Relaxed structures from a DFT study of these cases:
- interstitial F in Mo3Al (Pm-3n)
- a neutral Al vacancy in Mo3Al (Pm-3n)
- F trapped at a vacancy of Al in Mo3Al (Pm-3n)
- a neutral Mo vacancy in Mo3Al (Pm-3n)
- F trapped at a vacancy of Mo in Mo3Al (Pm-3n)
- F migration by the interstitial mechanism in Mo3Al (Pm-3n)

They can include metastable forms, forms that only their symmetry keeps from distorting, and reference structures, such as a clean host or a free molecule. Many lattices were held, and may come from another functional. Learned potentials proposed many of the starting structures, and made any amorphous part.

A supercell (32 Al, 1 F and 95 Mo atoms), relaxed in r2SCAN:
128
Lattice="9.9002 0 9.9002 0 9.9002 9.9002 -9.9002 -9.9002 0" pbc="T T T"
Al -7.452 -7.404 2.509
Mo -6.193 -4.948 2.478
Mo -3.715 -4.949 2.476
Al -2.481 -2.463 2.476
Mo -1.157 -0.002 2.468
Mo -4.961 -7.418 3.714
Mo -4.942 -2.466 3.713
Mo -0.025 -2.512 3.696
Mo -0.023 2.514 3.697
Mo -2.477 -6.187 4.949
Mo -2.475 -3.713 4.949
Al -4.929 0 4.949
Al 0.057 0.001 4.883
Mo -7.425 -6.182 4.955
Al -0.001 -4.951 4.95
Al -4.95 -4.946 4.952
Mo -7.424 -3.711 4.95
Mo -2.45 -1.237 4.957
Mo 2.51 -1.241 4.981
Mo -2.448 1.236 4.957
Mo 2.51 1.241 4.982
Al 0 4.952 4.952
Mo -4.952 -7.424 6.19
Mo -4.945 -2.473 6.189
Mo 0.002 -2.463 6.179
Mo 0.002 2.464 6.18
Al -2.478 -7.423 7.422
Mo -6.19 -4.954 7.425
Mo -3.714 -4.947 7.427
Mo -1.24 -4.948 7.423
Mo 1.236 -4.95 7.425
Al -7.426 -2.484 7.42
Al -2.473 -2.473 7.427
Al 2.472 -2.472 7.429
Mo -6.188 0 7.434
Mo -3.712 0 7.431
Mo -1.227 0 7.402
Mo 1.235 0 7.423
Mo 3.712 0.001 7.432
Mo 6.184 -0.001 7.427
Al -2.473 2.473 7.427
Al 2.472 2.473 7.429
Mo -1.239 4.948 7.423
Mo 1.236 4.949 7.426
Mo -0.006 -7.426 8.666
Mo -4.957 -2.474 8.663
Mo 0 -2.472 8.657
Mo 4.95 -2.474 8.663
Mo -4.958 2.474 8.665
Mo 0 2.472 8.658
Mo 4.95 2.473 8.663
Mo -0.005 7.426 8.667
Mo -7.378 -1.269 9.844
Mo -7.379 1.269 9.841
Mo -2.477 -6.186 9.902
Mo 2.468 -6.181 9.909
Al -0.003 -4.928 9.896
Al 4.947 -4.947 9.902
Mo -2.482 -3.713 9.903
Mo 2.474 -3.706 9.9
Mo -2.489 -1.238 9.904
Mo 2.473 -1.235 9.903
Mo 7.421 -1.237 9.888
Al -4.946 0 9.926
Al -0.011 0 9.892
Al 4.954 -0.001 9.91
Al 9.862 -0.001 9.88
Mo -2.487 1.237 9.904
Mo 2.474 1.235 9.903
Mo 7.422 1.237 9.888
Mo -2.482 3.712 9.903
Mo 2.474 3.705 9.9
Al -0.003 4.928 9.896
Al 4.946 4.946 9.9
Mo -2.477 6.186 9.901
Mo 2.467 6.18 9.908
Mo -0.053 -7.35 11.129
Mo -4.964 -2.489 11.148
Mo -0.003 -2.463 11.139
Mo 4.953 -2.468 11.14
Mo -4.963 2.489 11.148
Mo -0.003 2.463 11.139
Mo 4.955 2.468 11.141
Mo -0.057 7.349 11.13
F -8.25 0.004 11.442
Mo -1.24 -4.939 12.375
Mo 1.234 -4.925 12.379
Al -2.485 -2.47 12.376
Al 2.48 -2.466 12.378
Mo -6.233 -0.003 12.418
Mo -3.745 0 12.391
Mo -1.241 0.001 12.377
Mo 1.24 -0.001 12.373
Mo 3.72 0 12.379
Mo 6.248 0 12.374
Al -2.486 2.471 12.376
Al 2.48 2.466 12.378
Al 7.422 2.462 12.377
Mo -1.241 4.939 12.375
Mo 1.235 4.923 12.378
Mo 3.708 4.949 12.377
Mo 6.186 4.949 12.377
Al 2.446 7.403 12.408
Mo -0.001 -2.47 13.615
Mo -0.001 2.47 13.614
Mo 4.96 2.467 13.614
Mo 4.939 7.417 13.615
Mo -2.481 -1.237 14.844
Al -4.946 0.001 14.848
Al -0.001 0 14.844
Mo -2.479 1.238 14.844
Mo 2.475 3.712 14.85
Mo 7.424 3.713 14.848
Mo 7.423 6.187 14.848
Mo 2.48 -1.234 14.854
Mo 2.481 1.235 14.854
Al 4.95 4.946 14.853
Mo 2.476 6.183 14.854
Mo -0.001 -2.474 16.091
Mo -0.001 2.474 16.091
Mo 4.955 2.474 16.09
Mo 4.949 7.426 16.091
Mo -1.24 0 17.319
Mo 1.233 0 17.32
Al 2.475 2.484 17.319
Mo 6.188 4.947 17.328
Mo 3.712 4.955 17.326
Al 7.423 7.422 17.322
